Relaxed structures from a DFT study of these cases:
- Ge on Ga's site with added H near the interface of amorphous Al2O3 on amorphous InGa3Zn2O8
- Ge on Ga's site near the interface of amorphous Al2O3 on amorphous InGa3Zn2O8

They can include metastable forms and reference structures, such as a clean host or a free molecule. Learned potentials proposed many of the starting structures, and made any amorphous part.

A periodic cell (Al52Ga29GeHIn10O158Zn20, charge +2), relaxed in r2SCAN:
271
Lattice="11 0 0 0 11 0 0 0 25.3497" pbc="T T T"
Ga 8.362 3.876 0.217
O 7.852 9.382 0.241
O 0.281 9.907 0.289
In 2.518 3.902 0.418
Zn 7.498 0.321 0.693
Zn 3.598 0.7 0.679
O 5.641 7.192 0.784
Ga 9.58 9.103 0.919
Ga 5.549 5.223 0.951
Ga 3.423 7.328 0.998
O 5.788 3.188 1.206
O 8.937 5.44 1.166
O 3.69 5.463 1.166
In 10.963 6.191 1.228
O 1.508 7.722 1.202
O 8.978 2.806 1.618
O 0.377 1.008 1.746
O 2.984 2.309 1.693
Zn 10.927 2.89 1.669
O 3.28 10.141 1.752
Zn 1.442 9.688 1.899
O 6.263 0.373 2.207
O 8.983 10.554 2.159
O 0.755 4.486 2.343
O 9.857 7.804 2.319
Ga 6.023 2.118 2.635
Zn 8.304 6.426 2.746
O 6.012 5.486 2.801
O 3.921 7.828 2.769
Ga 10.311 0.4 3.117
O 7.26 8 3.139
Zn 8.654 3.725 3.226
Ga 5.619 7.277 3.26
Ga 2.794 2.034 3.471
Ga 3.851 9.92 3.459
In 7.29 10.016 3.456
O 0.37 9.846 3.611
O 4.626 2.587 3.88
Zn 4.725 4.624 3.888
O 0.92 6.747 3.912
O 7.254 2.5 3.974
Ga 10.675 8.097 3.957
Ga 1.224 4.849 4.087
O 2.854 0.38 4.178
O 10.019 1.809 4.307
O 8.749 5.258 4.292
Zn 2.774 7.157 4.273
O 5.418 9.82 4.414
O 1.724 2.976 4.603
O 3.082 5.238 4.708
O 2.948 8.92 5.019
O 8.531 10.693 5.019
O 5.184 7.226 5.135
Zn 1.587 10.328 5.13
Ga 8.321 1.558 5.204
Ga 5.486 2.541 5.558
O 5.894 4.344 5.649
O 9.999 8.042 5.641
Zn 10.721 2.935 5.823
O 0.506 4.744 5.851
Ga 4.617 8.836 5.912
O 6.667 1.293 6.204
In 7.834 4.987 6.17
Zn 4.811 5.916 6.433
O 8.784 2.906 6.497
In 2.443 3.915 6.518
Zn 10.71 6.378 6.576
In 9.095 9.585 6.722
O 4.052 2.483 6.755
O 0.634 10.284 6.767
O 4.516 10.438 6.945
O 7.06 9.224 7.342
Ga 6.279 10.862 7.279
O 0.948 2.533 7.463
O 9.126 5.822 7.493
O 1.276 7.088 7.518
Zn 1.475 0.696 7.691
O 3.641 5.123 7.792
O 6.257 6.065 7.766
O 4.175 8.042 7.772
Ga 0.845 8.779 7.892
O 8.929 0.295 8.08
Ga 4.428 1.905 8.448
In 8.007 2.182 8.451
O 10.08 8.876 8.512
Ga 3.79 9.778 8.552
O 6.068 1.066 8.739
Zn 2.79 6.691 8.709
O 3.1 0.71 8.823
In 6.117 7.885 8.818
Ga 5.393 4.82 8.924
O 7.067 3.95 9.03
O 2.038 9.43 9.121
Ga 0.344 2.741 9.229
Zn 8.732 5.055 9.188
O 9.621 3.219 9.546
O 4.471 3.279 9.673
O 0.267 0.889 9.754
Ga 9.605 10.94 9.804
O 1.578 3.971 9.881
Ga 9.414 7.947 9.937
O 5.166 9.634 9.867
O 4.787 6.279 10.098
O 7.66 7.532 10.118
Zn 1.977 0.069 10.354
O 9.874 6.225 10.413
Zn 6.255 0.217 10.582
O 8.175 0.97 10.56
O 1.964 6.875 10.606
Ga 3.062 3.359 10.829
H 3.966 9.537 10.93
O 9.838 9.481 11.014
In 0.571 5.359 11.19
O 2.468 1.731 11.502
O 3.131 9.743 11.479
In 9.127 2.547 11.685
Zn 7.972 6.283 11.715
Ge 4.548 6.27 11.846
Ga 2.158 8.172 11.884
O 5.302 1.018 12.091
O 10.984 3.465 12.093
O 8.207 4.423 12.132
O 3.676 4.669 12.072
O 6.115 6.736 12.474
Zn 3.661 0.307 12.694
Ga 1.008 1.557 12.74
O 10.265 0.98 12.793
O 3.575 7.377 12.882
Ga 9.864 9.134 12.857
O 8.534 7.808 12.963
O 0.669 8.332 13.009
O 0.601 5.643 13.271
O 1.924 0.033 13.45
Ga 6.217 1.847 13.42
O 8.049 2.08 13.625
Ga 6.821 8.194 13.605
O 6.016 3.657 13.667
Zn 4.139 4.045 13.835
Al 7.85 4.083 13.832
O 6.6 9.991 13.763
Al 0.181 4.046 13.896
O 1.429 2.764 14.003
Al 0.697 7.045 14.287
O 9.726 9.99 14.465
Ga 9.455 0.906 14.588
O 9.539 4 14.598
O 7.52 5.604 14.781
Al 3.795 7.478 14.886
O 4.238 5.674 15.004
O 3.411 9.293 15.034
O 5.529 1.324 15.109
O 5.786 7.585 15.08
Al 2.018 10.448 15.104
O 2.134 6.786 15.201
Al 6.507 10.808 15.304
O 10.36 7.26 15.368
O 3.34 3.398 15.525
Al 5.911 5.754 15.632
Al 8.798 6.467 15.748
O 10.584 1.893 15.841
Al 1.525 2.482 15.795
O 0.87 4.29 15.778
Al 2.559 5.113 15.839
O 8.088 0.347 15.911
O 2.346 0.922 16.008
Al 9.984 8.977 15.996
O 0.728 9.626 16.02
O 8.283 8.195 16.065
Al 4.843 2.659 16.188
Al 9.83 3.527 16.383
O 5.872 4.094 16.477
O 5.779 9.772 16.501
Al 4.108 9.364 16.705
Al 6.637 8.195 16.757
O 9.035 5.151 16.935
O 4.063 7.634 16.94
O 8.154 2.837 16.959
O 6.728 6.358 17.179
Al 7.377 4.384 17.389
Al 8.041 1.177 17.487
O 2.646 5.292 17.578
O 2.966 10.183 17.634
O 4.394 1.917 17.671
O 1.641 2.565 17.732
Al 1.218 9.616 17.757
Al 2.768 1.009 17.912
Al 2.934 6.962 18.135
O 10.262 9.116 18.063
O 10.42 3.457 18.174
O 1.478 7.948 18.215
O 6.614 0.591 18.333
Al 1.3 4.321 18.363
O 9.461 0.805 18.47
Al 0.02 1.794 18.529
O 6.94 8.524 18.473
O 1 0.211 18.558
O 0.222 5.713 18.583
Al 7.343 6.819 18.947
Al 10.847 7.42 18.949
Al 9.563 5.046 18.954
O 7.605 4.768 19.096
O 9.093 6.856 19.058
Al 5.219 1.539 19.229
Al 9.551 10.239 19.338
Al 6.467 10.046 19.404
O 4.808 9.339 19.637
O 3.474 0.923 19.673
O 3.558 6.782 19.751
O 6.049 2.897 20.137
O 2 4.229 20.065
O 6.052 6.429 20.098
O 0.582 1.898 20.232
O 8.061 10.081 20.227
Al 1.099 0.148 20.467
Al 6.229 4.688 20.542
O 5.796 0.445 20.631
Al 4.999 7.824 20.631
O 2.2 9.727 20.583
O 9.878 4.696 20.676
O 0.273 7.493 20.669
Al 3.877 10.458 20.681
Al 3.039 5.493 20.821
O 10.55 10.317 20.754
Al 1.407 3.022 21.25
O 4.466 4.607 21.405
Al 6.66 1.799 21.494
Al 0.134 5.824 21.541
Al 1.816 8.145 21.532
O 6.345 8.591 21.595
O 1.891 6.248 21.918
O 3.687 8.176 21.88
Al 7.705 9.572 21.895
O 8.341 2.341 21.968
O 7.274 4.877 22.038
Al 8.954 4.198 22.141
O 1.107 0.405 22.263
O 2.784 2.441 22.255
O 0.515 3.983 22.392
O 4.007 10.914 22.492
Al 10.723 10.18 22.581
Al 4.219 3.39 22.671
O 9.195 9.06 22.718
O 9.876 6.03 22.778
O 7.196 0.105 22.852
O 5.708 2.45 22.851
Al 2.577 0.816 23.043
O 0.91 8.83 23.036
Al 8.542 1.367 23.465
Al 6.662 5.768 23.452
O 5.087 6.391 23.488
Al 9.331 7.475 23.547
Al 4.289 7.91 23.488
Al 5.467 10.798 23.534
O 10.044 0.482 23.874
O 9.33 3.754 23.938
Al 0.094 3.983 24.065
O 7.663 7.115 24.051
O 5.462 9.136 24.153
O 4.108 3.483 24.433
O 2.96 8.024 24.647
O 2.163 0.559 24.701
Al 5.765 2.598 24.769
O 6.699 4.573 24.828
Al 1.13 8.397 24.782
O 5.196 0.857 24.922
O 7.592 1.926 24.87
O 0.973 5.179 25.002
O 10.339 7.713 24.994
O 0.573 2.613 25.082
Al 6.653 8.19 25.077
Al 0.453 0.763 25.223

A periodic cell (Al52Ga29GeHIn10O158Zn20, charge +2), relaxed in r2SCAN:
271
Lattice="11 0 0 0 11 0 0 0 25.3497" pbc="T T T"
Ga 8.358 3.878 0.224
O 7.859 9.375 0.247
O 0.28 9.906 0.295
In 2.512 3.902 0.423
Zn 7.518 0.314 0.689
Zn 3.594 0.698 0.672
O 5.647 7.197 0.798
Ga 5.547 5.219 0.94
Ga 9.584 9.092 0.931
Ga 3.417 7.33 0.994
O 5.789 3.177 1.204
O 8.942 5.441 1.166
O 3.691 5.466 1.163
In 10.966 6.186 1.228
O 1.507 7.721 1.2
O 8.966 2.806 1.629
O 2.984 2.304 1.689
Zn 10.915 2.886 1.68
O 0.378 1.006 1.754
O 3.281 10.144 1.75
Zn 1.446 9.686 1.901
O 6.271 0.345 2.19
O 8.995 10.547 2.165
O 0.765 4.479 2.339
O 9.871 7.794 2.336
Ga 6.031 2.088 2.618
O 6.026 5.474 2.784
Zn 8.318 6.412 2.761
O 3.928 7.837 2.759
Ga 10.323 0.388 3.128
O 7.275 7.992 3.142
Zn 8.634 3.708 3.247
Ga 5.63 7.27 3.221
Ga 2.801 2.014 3.463
Ga 3.862 9.909 3.454
In 7.304 10.008 3.459
O 0.384 9.836 3.622
O 4.638 2.554 3.866
Zn 4.753 4.586 3.865
O 0.956 6.739 3.91
O 7.257 2.445 3.975
Ga 10.705 8.079 3.97
Ga 1.25 4.841 4.079
O 2.86 0.363 4.18
O 10.034 1.797 4.319
O 8.747 5.242 4.306
Zn 2.814 7.142 4.272
O 5.43 9.828 4.412
O 1.735 2.962 4.595
O 3.113 5.216 4.684
O 2.967 8.906 5.03
O 8.561 10.664 5.024
O 5.189 7.223 5.105
Zn 1.604 10.305 5.14
Ga 8.345 1.532 5.218
Ga 5.521 2.498 5.535
O 5.923 4.302 5.619
O 10.072 8.028 5.674
Zn 10.726 2.95 5.828
O 0.547 4.742 5.851
Ga 4.644 8.832 5.905
O 6.699 1.263 6.217
In 7.846 4.99 6.201
Zn 4.843 5.875 6.369
O 8.802 2.899 6.496
In 2.476 3.876 6.494
Zn 10.766 6.359 6.622
O 4.076 2.436 6.73
In 9.139 9.567 6.732
O 0.686 10.257 6.799
O 4.572 10.416 6.968
Ga 6.339 10.835 7.308
O 7.115 9.192 7.375
O 0.967 2.532 7.47
O 9.174 5.8 7.501
O 1.301 7.061 7.637
Zn 1.493 0.702 7.692
O 3.69 5.079 7.74
O 6.295 6.036 7.689
O 4.218 8.032 7.764
Ga 0.882 8.771 7.945
O 8.935 0.293 8.068
Ga 4.455 1.872 8.425
In 8.037 2.192 8.456
O 10.113 8.913 8.556
Ga 3.834 9.754 8.574
O 6.097 1.053 8.748
Zn 2.921 6.676 8.658
O 3.126 0.678 8.816
In 6.161 7.828 8.809
Ga 5.436 4.787 8.883
O 7.114 3.962 9.029
Ga 0.363 2.75 9.237
Zn 8.789 5.112 9.237
O 2.087 9.385 9.187
O 4.498 3.248 9.647
O 9.644 3.229 9.554
O 0.282 0.879 9.746
Ga 9.615 10.924 9.792
O 1.624 3.964 9.876
O 5.223 9.598 9.88
O 4.833 6.24 9.999
O 7.763 7.292 10.009
Ga 9.48 7.907 9.962
O 10.142 6.251 10.321
Zn 2.001 0.071 10.35
Zn 6.277 0.232 10.595
O 8.198 0.979 10.553
Ga 3.104 3.321 10.817
O 2.4 6.84 10.815
H 4.02 9.545 10.955
O 9.771 9.468 11.03
In 0.72 5.357 11.225
O 2.47 1.717 11.506
O 3.196 9.786 11.507
In 9.137 2.574 11.674
Zn 7.735 6.271 11.726
Ge 4.262 6.369 11.704
O 3.62 4.673 12.048
Ga 2.183 8.29 12.017
O 5.299 1.07 12.069
O 10.998 3.482 12.089
O 8.203 4.464 12.116
O 5.9 6.858 12.339
Zn 3.677 0.345 12.721
Ga 1.004 1.547 12.742
O 10.255 1 12.792
O 8.393 7.819 12.921
Ga 9.762 9.101 12.866
O 3.51 7.429 13.027
O 0.61 8.318 12.994
O 0.675 5.633 13.291
O 1.924 0.014 13.449
Ga 6.207 1.885 13.412
Ga 6.659 8.216 13.529
O 8.041 2.111 13.604
O 6.012 3.692 13.657
O 6.513 10.019 13.736
Zn 4.148 4.122 13.816
Al 7.848 4.106 13.819
Al 0.181 4.044 13.892
O 1.413 2.749 14.009
Al 0.696 7.045 14.3
O 9.69 9.993 14.453
Ga 9.438 0.921 14.577
O 9.534 4.022 14.582
O 7.494 5.625 14.759
Al 3.763 7.491 14.929
O 4.207 5.689 15.042
O 5.502 1.349 15.091
O 5.761 7.596 15.079
O 3.388 9.312 15.073
Al 2.003 10.46 15.12
O 2.096 6.806 15.276
O 10.32 7.273 15.322
Al 6.469 10.825 15.286
O 3.321 3.413 15.511
Al 5.892 5.766 15.63
Al 8.763 6.487 15.738
O 10.563 1.901 15.837
Al 1.512 2.49 15.799
O 0.849 4.289 15.784
O 8.055 0.367 15.884
Al 2.54 5.117 15.855
O 2.332 0.933 16.015
Al 9.961 8.986 15.987
O 0.699 9.641 16.022
O 8.275 8.213 16.085
Al 4.818 2.678 16.179
Al 9.825 3.546 16.374
O 5.861 4.104 16.471
O 5.763 9.79 16.497
Al 6.623 8.213 16.748
Al 4.094 9.381 16.735
O 8.146 2.848 16.947
O 9.019 5.165 16.918
O 4.057 7.649 16.963
O 6.721 6.371 17.168
Al 7.367 4.392 17.381
Al 8.025 1.187 17.47
O 2.633 5.291 17.595
O 4.379 1.929 17.665
O 1.623 2.573 17.737
O 2.942 10.197 17.652
Al 1.193 9.625 17.763
Al 2.751 1.023 17.919
Al 2.916 6.967 18.14
O 10.251 9.123 18.072
O 10.402 3.468 18.174
O 1.462 7.956 18.218
O 6.602 0.603 18.326
Al 1.283 4.327 18.374
O 9.441 0.811 18.461
Al 10.998 1.804 18.532
O 6.918 8.535 18.468
O 0.977 0.222 18.564
O 0.206 5.722 18.585
Al 7.328 6.831 18.938
Al 9.546 5.056 18.956
Al 10.831 7.43 18.953
O 7.594 4.777 19.088
O 9.077 6.866 19.061
Al 5.208 1.554 19.224
Al 9.536 10.249 19.339
Al 6.455 10.06 19.398
O 4.796 9.352 19.637
O 3.463 0.939 19.675
O 3.541 6.791 19.757
O 6.038 2.909 20.135
O 1.984 4.236 20.074
O 6.039 6.438 20.091
O 0.563 1.908 20.235
O 8.046 10.083 20.225
Al 1.081 0.156 20.469
Al 6.219 4.698 20.54
O 5.787 0.458 20.625
Al 4.986 7.833 20.628
O 2.187 9.737 20.587
O 9.867 4.704 20.677
O 0.262 7.499 20.672
Al 3.864 10.471 20.679
Al 3.027 5.5 20.827
O 10.532 10.327 20.758
Al 1.395 3.025 21.256
O 4.456 4.617 21.41
Al 6.652 1.81 21.49
Al 0.123 5.83 21.543
Al 1.807 8.151 21.534
O 6.33 8.592 21.601
O 1.879 6.253 21.925
O 3.677 8.178 21.882
Al 7.694 9.571 21.893
O 8.333 2.346 21.969
O 7.266 4.884 22.037
Al 8.948 4.205 22.145
O 1.095 0.413 22.264
O 2.775 2.447 22.26
O 0.498 3.983 22.395
O 3.999 10.918 22.49
Al 10.712 10.184 22.584
Al 4.211 3.397 22.674
O 9.185 9.061 22.719
O 7.188 0.105 22.85
O 5.702 2.458 22.85
O 9.865 6.033 22.78
Al 2.568 0.82 23.043
O 0.901 8.836 23.038
Al 8.534 1.365 23.462
Al 6.656 5.771 23.453
O 5.081 6.394 23.505
Al 4.287 7.915 23.488
Al 5.46 10.798 23.531
Al 9.324 7.478 23.551
O 10.034 0.481 23.878
O 9.32 3.759 23.943
Al 0.085 3.98 24.07
O 7.657 7.117 24.054
O 5.46 9.139 24.158
O 4.105 3.488 24.437
O 2.957 8.03 24.646
O 2.154 0.56 24.7
Al 5.761 2.595 24.767
O 6.697 4.574 24.829
Al 1.126 8.401 24.782
O 5.185 0.859 24.914
O 7.589 1.921 24.87
O 0.972 5.177 25
O 10.336 7.713 24.998
O 0.558 2.612 25.09
Al 6.652 8.192 25.082
Al 0.447 0.763 25.228

A periodic cell (Al52Ga29GeHIn10O158Zn20, charge +2), relaxed in r2SCAN:
271
Lattice="11 0 0 0 11 0 0 0 25.3497" pbc="T T T"
Ga 8.356 3.872 0.222
O 7.856 9.372 0.252
O 0.282 9.906 0.297
In 2.512 3.901 0.426
Zn 7.509 0.31 0.673
Zn 3.599 0.686 0.668
O 5.628 7.204 0.796
Ga 5.544 5.226 0.939
Ga 9.586 9.09 0.93
Ga 3.426 7.333 1.002
O 5.795 3.177 1.207
O 8.945 5.433 1.167
O 3.688 5.465 1.175
In 10.97 6.183 1.229
O 1.509 7.718 1.205
O 8.968 2.799 1.628
O 2.992 2.297 1.681
Zn 10.915 2.884 1.679
O 3.29 10.128 1.743
O 0.388 1.005 1.756
Zn 1.452 9.679 1.9
O 6.269 0.334 2.179
O 9 10.541 2.167
O 0.774 4.472 2.335
O 9.87 7.788 2.336
Ga 6.034 2.075 2.61
O 6.021 5.475 2.784
Zn 8.316 6.411 2.752
O 3.926 7.833 2.784
Ga 10.334 0.376 3.123
O 7.269 7.984 3.142
Zn 8.626 3.707 3.237
Ga 5.628 7.261 3.252
In 7.305 10.001 3.447
Ga 2.803 1.996 3.452
Ga 3.864 9.889 3.451
O 0.391 9.822 3.618
Zn 4.741 4.559 3.836
O 4.639 2.531 3.858
O 0.958 6.726 3.912
O 7.264 2.427 3.965
Ga 10.708 8.068 3.967
Ga 1.259 4.828 4.077
O 2.862 0.344 4.168
O 10.043 1.768 4.328
O 8.744 5.239 4.296
Zn 2.804 7.143 4.301
O 5.432 9.822 4.411
O 1.748 2.95 4.587
O 3.122 5.211 4.689
O 8.538 10.65 5.031
O 5.209 7.221 5.136
O 2.972 8.902 5.069
Zn 1.605 10.314 5.143
Ga 8.345 1.521 5.212
Ga 5.515 2.481 5.53
O 5.919 4.282 5.584
O 10.07 8.006 5.669
Zn 10.738 2.918 5.826
O 0.543 4.713 5.841
Ga 4.664 8.838 5.912
O 6.705 1.265 6.226
In 7.838 4.977 6.182
Zn 4.818 5.825 6.342
O 8.806 2.894 6.486
In 2.467 3.849 6.503
Zn 10.75 6.32 6.607
O 4.082 2.425 6.731
In 9.151 9.562 6.722
O 0.614 10.25 6.757
O 4.611 10.408 6.991
Ga 6.38 10.838 7.325
O 7.123 9.177 7.393
O 0.97 2.507 7.473
O 9.156 5.789 7.495
O 1.316 7.023 7.579
O 3.68 5.065 7.74
O 6.29 5.961 7.652
Zn 1.41 0.644 7.765
O 4.253 8.034 7.807
Ga 0.852 8.726 7.861
O 8.899 0.283 8.077
Ga 4.437 1.846 8.423
In 8.058 2.217 8.444
O 10.108 8.887 8.533
Ga 3.788 9.759 8.554
Zn 2.916 6.672 8.655
In 6.198 7.744 8.74
O 3.116 0.652 8.821
O 6.1 1.054 8.759
Ga 5.427 4.753 8.894
O 7.118 3.954 9.077
O 2.046 9.377 9.074
Ga 0.383 2.766 9.243
Zn 8.797 5.12 9.247
O 9.662 3.242 9.545
O 4.489 3.221 9.648
O 0.294 0.866 9.709
Ga 9.616 10.936 9.791
O 1.635 3.986 9.871
O 5.263 9.647 9.892
O 4.853 6.226 9.99
O 7.767 7.275 9.991
Ga 9.483 7.911 9.958
O 10.166 6.265 10.306
Zn 1.988 0.018 10.381
Zn 6.341 0.433 10.639
O 8.236 1.032 10.555
H 4.673 9.471 10.669
Ga 3.098 3.321 10.828
O 2.43 6.861 10.809
O 9.747 9.48 11.017
In 0.743 5.389 11.232
O 3.122 9.798 11.423
O 2.451 1.73 11.504
In 9.153 2.623 11.685
Zn 7.688 6.292 11.732
Ge 4.216 6.4 11.686
O 3.613 4.688 12.041
Ga 2.188 8.366 12.013
O 5.281 1.097 12.089
O 10.996 3.535 12.083
O 8.183 4.494 12.119
O 5.861 6.929 12.307
Zn 3.667 0.238 12.649
O 10.261 1.042 12.792
Ga 1.028 1.54 12.768
O 8.366 7.844 12.909
Ga 9.761 9.099 12.861
O 3.473 7.44 13.04
O 0.584 8.315 12.974
O 0.704 5.647 13.302
Ga 6.184 1.909 13.441
O 1.92 0.028 13.483
Ga 6.637 8.247 13.528
O 8.027 2.131 13.599
O 5.997 3.718 13.668
O 6.488 10.049 13.741
Zn 4.128 4.147 13.817
Al 7.837 4.125 13.822
Al 0.177 4.064 13.886
O 1.404 2.773 14.014
Al 0.7 7.067 14.296
O 9.683 10.011 14.439
Ga 9.434 0.941 14.571
O 9.528 4.041 14.576
O 7.484 5.645 14.759
Al 3.748 7.508 14.927
O 4.194 5.708 15.048
O 5.501 1.373 15.118
O 5.753 7.614 15.079
O 3.385 9.326 15.087
Al 2.006 10.48 15.144
O 2.082 6.831 15.3
O 10.311 7.293 15.306
Al 6.461 10.846 15.298
O 3.309 3.436 15.518
Al 5.881 5.786 15.634
Al 8.757 6.505 15.735
O 10.556 1.918 15.837
Al 1.504 2.51 15.805
O 0.834 4.304 15.799
O 8.055 0.381 15.885
Al 2.526 5.138 15.863
O 2.327 0.957 16.034
Al 9.955 9.005 15.972
O 0.688 9.661 16.03
O 8.272 8.233 16.084
Al 4.805 2.703 16.192
Al 9.827 3.567 16.372
O 5.852 4.126 16.479
O 5.758 9.806 16.506
Al 6.619 8.229 16.75
Al 4.091 9.391 16.747
O 8.142 2.866 16.942
O 9.017 5.184 16.915
O 4.06 7.661 16.976
O 6.72 6.39 17.169
Al 7.365 4.409 17.378
Al 8.023 1.205 17.469
O 2.629 5.304 17.603
O 4.37 1.953 17.678
O 1.613 2.59 17.748
O 2.934 10.211 17.656
Al 1.183 9.637 17.771
Al 2.744 1.04 17.926
Al 2.913 6.981 18.146
O 10.249 9.135 18.085
O 10.391 3.483 18.178
O 1.459 7.97 18.226
O 6.599 0.621 18.326
Al 1.277 4.342 18.379
O 9.435 0.826 18.466
Al 10.991 1.821 18.539
O 6.917 8.551 18.471
O 0.97 0.236 18.572
O 0.201 5.737 18.59
Al 7.325 6.846 18.939
Al 9.542 5.069 18.959
Al 10.826 7.444 18.959
O 7.59 4.79 19.087
O 9.072 6.878 19.067
Al 5.205 1.569 19.227
Al 9.532 10.263 19.343
Al 6.453 10.077 19.398
O 4.795 9.365 19.642
O 3.459 0.95 19.682
O 3.537 6.804 19.764
O 6.037 2.923 20.137
O 1.98 4.249 20.079
O 6.037 6.451 20.093
O 0.556 1.92 20.242
O 8.042 10.094 20.229
Al 1.074 0.168 20.474
Al 6.219 4.711 20.539
O 5.789 0.472 20.627
Al 4.984 7.844 20.632
O 2.182 9.747 20.59
O 9.865 4.714 20.679
O 0.259 7.509 20.678
Al 3.857 10.48 20.68
Al 3.025 5.511 20.831
O 10.526 10.339 20.765
Al 1.393 3.036 21.258
O 4.454 4.627 21.412
Al 6.652 1.825 21.488
Al 0.12 5.839 21.545
Al 1.805 8.159 21.536
O 6.326 8.601 21.61
O 1.876 6.262 21.93
O 3.674 8.189 21.887
Al 7.693 9.578 21.895
O 8.333 2.353 21.97
O 7.265 4.892 22.038
Al 8.949 4.215 22.147
O 1.092 0.421 22.27
O 2.773 2.457 22.264
O 0.495 3.991 22.398
O 3.998 10.927 22.489
Al 10.71 10.189 22.588
Al 4.211 3.406 22.676
O 9.183 9.065 22.723
O 9.861 6.037 22.784
O 7.191 0.109 22.855
O 5.702 2.466 22.851
Al 2.567 0.828 23.044
O 0.901 8.842 23.043
Al 8.535 1.371 23.461
Al 6.654 5.776 23.454
O 5.08 6.4 23.506
Al 4.284 7.92 23.491
Al 5.461 10.802 23.526
Al 9.32 7.482 23.555
O 10.033 0.483 23.883
O 9.32 3.761 23.944
Al 0.085 3.981 24.072
O 7.654 7.12 24.061
O 5.455 9.146 24.161
O 4.106 3.495 24.44
O 2.157 0.561 24.701
O 2.956 8.03 24.651
Al 5.759 2.599 24.766
O 6.695 4.58 24.832
Al 1.128 8.4 24.784
O 5.19 0.862 24.912
O 7.589 1.928 24.87
O 0.974 5.177 25
O 10.337 7.712 25.001
O 0.559 2.611 25.091
Al 6.644 8.196 25.084
Al 0.449 0.762 25.228
